Relaxed structures from a DFT study of the gas-phase ligand exchange Rh(CH2CHCH2)3 + Al(CH3)3 → Rh(CH2CHCH2)2(CH3) + Al(CH2CHCH2)(CH3)2

They can include metastable forms and fragments. Learned potentials proposed many of the starting structures.

A free molecule (7 C, 13 H and 1 Rh atoms, singlet), relaxed in ωB97X-D3(BJ):
21
pbc="F F F"
Rh -0.004 0.166 -0.005
C 1.708 1.485 -0.43
H 1.2 2.276 -0.997
H 2.392 1.827 0.35
C 1.873 0.213 -1.007
H 2.623 -0.466 -0.586
C 0.863 -0.326 -1.861
H 0.339 0.336 -2.562
H 0.968 -1.359 -2.203
C -2.047 -0.346 -0.062
H -2.389 -1.382 -0.126
H -2.447 0.316 -0.842
C -1.741 0.19 1.225
H -1.693 -0.492 2.081
C -1.164 1.467 1.342
H -1.448 2.258 0.636
H -0.776 1.809 2.304
C 0.369 -1.74 0.578
H -0.542 -2.317 0.797
H 0.97 -2.313 -0.143
H 0.947 -1.601 1.508

The reactants' complex (1 Al, 12 C, 24 H and 1 Rh atoms, singlet), relaxed in ωB97X-D3(BJ):
38
pbc="F F F"
Rh -0.916 -0.52 -0.19
C -0.938 0.223 1.896
H -1.225 -0.668 2.462
H -0.137 0.811 2.342
C -1.917 0.889 1.125
H -1.733 1.931 0.849
C -2.912 0.147 0.458
H -3.55 0.662 -0.266
H -3.353 -0.732 0.93
C 0.773 -1.922 -0.483
H 0.548 -2.363 -1.459
H 1.818 -1.659 -0.329
C 0 -2.307 0.635
H 0.422 -2.147 1.631
C -1.377 -2.564 0.484
H -1.987 -2.692 1.384
H -1.749 -3.07 -0.409
C -0.754 1.177 -1.603
H 0.095 1.858 -1.647
H -1.729 1.664 -1.5
C -0.674 -0.052 -2.296
H 0.3 -0.356 -2.691
C -1.716 -0.992 -2.185
H -2.756 -0.661 -2.149
H -1.558 -1.998 -2.585
Al 1.522 0.864 0.316
C 2.437 -0.105 1.79
H 2.779 -1.128 1.558
H 3.353 0.475 2.008
H 1.877 -0.156 2.74
C 2.57 0.813 -1.372
H 2.145 1.372 -2.224
H 2.825 -0.196 -1.739
H 3.534 1.305 -1.143
C 1.032 2.72 0.833
H 0.474 2.829 1.778
H 1.99 3.253 0.987
H 0.486 3.294 0.064
